Relaxed point defects in Ag3InP2O8 (C2/m)

Each is one defect in a periodic cell, named by the atoms that it adds and removes. Nearby atoms may have rearranged, and its site needn't be the most stable one. Unless it was free, the lattice is the bulk crystal's, which may come from another functional.

N in place of one O atom (Ag24In8NO63P16, charge +1), loosely relaxed in r2SCAN:
112
Lattice="0 -11.0393 0 -8.169 -5.5197 -7.3104 9.2924 -5.5197 -7.3666" pbc="T T T"
O 0.204 -15.426 -12.653
O 0.207 -9.932 -12.652
P -0.494 -19.593 -12.545
P -0.477 -14.044 -12.482
O 0.61 -18.507 -12.31
O 0.657 -12.988 -12.236
O -1.477 -19.581 -11.4
O 2.894 -16.517 -11.42
O -1.432 -14.064 -11.312
In 0.849 -16.723 -11.058
N 2.977 -10.49 -11.064
In -3.519 -13.968 -10.973
In 5.176 -13.655 -10.995
In 0.838 -11.212 -11.005
O 2.97 -8.958 -10.85
O -1.204 -16.853 -10.657
O -1.231 -11.315 -10.664
O 3.133 -13.841 -10.627
O 5.409 -17.393 -9.774
O -3.314 -10.231 -9.77
O -3.259 -15.755 -9.67
O 1.057 -15.038 -9.731
O 5.471 -11.884 -9.741
O 0.834 -9.484 -9.651
O 1.717 -18.148 -9.618
P -2.171 -16.863 -9.492
P 6.527 -16.306 -9.542
P 2.124 -13.935 -9.51
P -2.202 -11.297 -9.508
P 6.54 -10.777 -9.503
P 2.058 -8.581 -9.541
O 5.811 -14.947 -9.387
O -2.885 -12.684 -9.35
O 1.37 -12.575 -9.405
O 5.792 -9.411 -9.383
O -2.874 -7.193 -9.365
Ag -0.777 -14.108 -8.535
Ag -0.821 -8.528 -8.441
Ag 3.865 -11.44 -8.326
O 2.87 -8.882 -8.294
Ag 3.926 -17.034 -8.243
O -1.42 -16.581 -8.168
O 7.231 -16.649 -8.222
O 2.828 -14.224 -8.167
O -5.89 -13.463 -8.17
O 7.233 -11.06 -8.162
O -1.512 -10.949 -8.177
Ag -4.791 -10.536 -8.239
Ag -4.785 -15.986 -8.122
O -5.91 -7.836 -8.123
Ag 0.645 -5.957 -7.47
Ag 0.551 -11.616 -7.427
Ag 4.879 -14.003 -7.286
Ag -3.802 -13.292 -7.228
Ag 4.905 -8.586 -7.235
Ag -3.9 -7.814 -7.183
O 6.99 -13.773 -6.578
Ag -7.228 -13.241 -6.518
O 2.655 -11.323 -6.547
O -6.016 -10.769 -6.522
Ag 1.597 -8.793 -6.47
O -1.852 -8.276 -6.468
O 6.993 -8.156 -6.488
O 2.663 -5.994 -6.528
Ag 1.611 -14.338 -6.433
O -1.733 -13.911 -6.446
Ag -7.174 -7.703 -6.425
O -6.086 -4.913 -6.37
Ag 6.164 -11.31 -6.21
Ag 6.196 -5.725 -6.191
Ag -2.473 -5.27 -6.181
Ag -2.497 -10.745 -6.146
O -0.33 -12.164 -5.319
O 4.144 -9.773 -5.272
O -0.383 -6.616 -5.301
O 4.077 -4.278 -5.335
O -4.628 -12.353 -5.182
P 3.349 -11.115 -5.189
P -1.084 -7.987 -5.156
P 3.355 -5.649 -5.179
P -0.989 -13.556 -5.148
P -5.361 -10.971 -5.144
O -4.94 -6.693 -5.066
P -5.363 -5.223 -5.053
O 4.409 -12.231 -4.982
O 0.005 -9.089 -4.981
O 0.127 -14.62 -4.915
O -4.293 -9.867 -4.929
O 4.451 -6.713 -4.935
O -4.14 -4.291 -4.932
O 2.336 -11.055 -4.073
O 2.338 -5.573 -4.068
O -2.048 -7.988 -3.987
O -1.909 -13.538 -3.949
In 0.286 -10.881 -3.692
In 4.632 -2.926 -3.718
In -3.957 -13.635 -3.642
In 0.305 -5.369 -3.649
O -1.806 -10.779 -3.343
O 2.591 -8.269 -3.33
O -1.761 -5.222 -3.275
O 2.612 -2.699 -3.279
O 0.488 -12.625 -2.422
O 0.494 -7.126 -2.431
P 1.582 -8.21 -2.209
P 1.589 -2.644 -2.175
O 0.828 -9.57 -2.089
O 0.887 -4.029 -2.043
Ag -1.301 -7.993 -1.223
Ag -1.264 -2.456 -1.143
Ag 0.03 -10.618 -0.098
Ag 0.033 -4.994 -0.065

N in place of one O atom (Ag24In8NO63P16, charge -1), relaxed in r2SCAN:
112
Lattice="0 -11.0393 0 -8.169 -5.5197 -7.3104 9.2924 -5.5197 -7.3666" pbc="T T T"
Ag 2.393 -13.622 -13.479
Ag 2.441 -19.319 -13.347
O 0.207 -15.14 -12.66
O 0.174 -9.621 -12.689
P -0.501 -13.753 -12.557
P -0.512 -19.275 -12.548
O 0.606 -12.687 -12.39
O 0.618 -18.227 -12.342
O -1.479 -19.243 -11.38
O 2.872 -16.416 -11.417
O -1.455 -13.724 -11.377
In 0.795 -16.501 -11.067
In 0.887 -10.945 -11.069
N 2.937 -10.887 -11.143
In 5.175 -13.719 -10.982
In 5.218 -8.239 -10.952
O -1.302 -16.56 -10.722
O -1.191 -10.998 -10.68
O 3.076 -13.724 -10.634
O 3.133 -8.036 -10.617
O 5.422 -15.523 -9.777
O -3.345 -17.58 -9.665
O 1.03 -9.158 -9.681
O 1.08 -14.92 -9.643
O -3.203 -12.086 -9.644
O 5.615 -9.882 -9.604
P 6.53 -16.588 -9.52
P -2.226 -16.501 -9.526
P 2.063 -13.723 -9.511
O 1.159 -12.468 -9.451
P 6.578 -11.086 -9.457
P -2.144 -10.943 -9.51
O -2.912 -9.595 -9.451
P 2.112 -8.055 -9.496
O 1.347 -17.749 -9.405
O -2.912 -15.112 -9.423
O 5.789 -17.945 -9.322
O 5.732 -12.394 -9.35
Ag 3.431 -10.935 -8.946
Ag -0.799 -13.649 -8.558
Ag 3.721 -16.433 -8.501
Ag -0.732 -8.148 -8.496
O -1.471 -16.773 -8.213
O 7.259 -16.218 -8.217
O 2.804 -13.861 -8.157
O -1.412 -11.13 -8.166
Ag -4.691 -11.727 -8.11
O 7.346 -10.898 -8.141
O -5.898 -8.469 -8.085
O 2.833 -8.251 -8.144
O -5.915 -14.024 -8.035
Ag -4.757 -6.147 -8.024
Ag 0.694 -10.59 -7.463
Ag -8.058 -16.291 -7.362
Ag 0.57 -16.059 -7.446
Ag 4.899 -13.891 -7.353
Ag -7.996 -10.666 -7.354
Ag 4.917 -8.638 -7.36
Ag -3.788 -14.486 -7.306
Ag -3.769 -8.967 -7.349
O 2.8 -10.909 -6.759
O 6.937 -13.428 -6.557
O 6.928 -7.944 -6.565
O 2.622 -5.423 -6.577
O -1.772 -13.711 -6.48
O -6.025 -11.278 -6.493
O -1.799 -8.16 -6.466
Ag 1.605 -13.412 -6.436
Ag 1.6 -7.915 -6.416
O -6.082 -5.673 -6.378
Ag 6.259 -11.004 -6.152
Ag 6.202 -5.483 -6.209
Ag -2.437 -11.312 -6.116
Ag -2.46 -5.777 -6.124
O 4.147 -12.412 -5.317
P 3.368 -11.067 -5.344
O -0.396 -9.866 -5.29
O -4.689 -9.539 -5.255
O 4.151 -6.887 -5.28
O -0.363 -4.351 -5.263
P -1.046 -14.001 -5.156
P 3.339 -5.563 -5.227
O -4.598 -4.041 -5.191
P -5.372 -10.93 -5.131
O 4.402 -9.93 -5.094
P -1.074 -8.478 -5.149
O 4.373 -4.413 -5.075
O 0.073 -12.926 -4.981
O 0.057 -7.418 -4.956
P -5.395 -5.401 -4.989
O -4.276 -11.99 -4.862
O -4.26 -6.493 -4.898
O 2.289 -11.03 -4.287
O 2.35 -5.555 -4.08
O -1.99 -13.919 -3.978
O -2.025 -8.426 -3.97
In 4.607 -13.777 -3.73
In 0.294 -11.166 -3.677
In 4.63 -8.267 -3.724
In 0.305 -5.667 -3.639
O -1.791 -11.172 -3.31
O -1.767 -5.676 -3.27
O 2.557 -2.784 -3.273
O 2.596 -8.327 -3.214
O 0.597 -9.565 -2.28
O 0.569 -4.006 -2.286
O 0.701 -12.567 -2.093
P 1.576 -8.377 -2.096
O 0.705 -7.085 -2.067
P 1.562 -2.825 -2.134
Ag -1.315 -8.235 -1.221
Ag -1.331 -2.721 -1.226
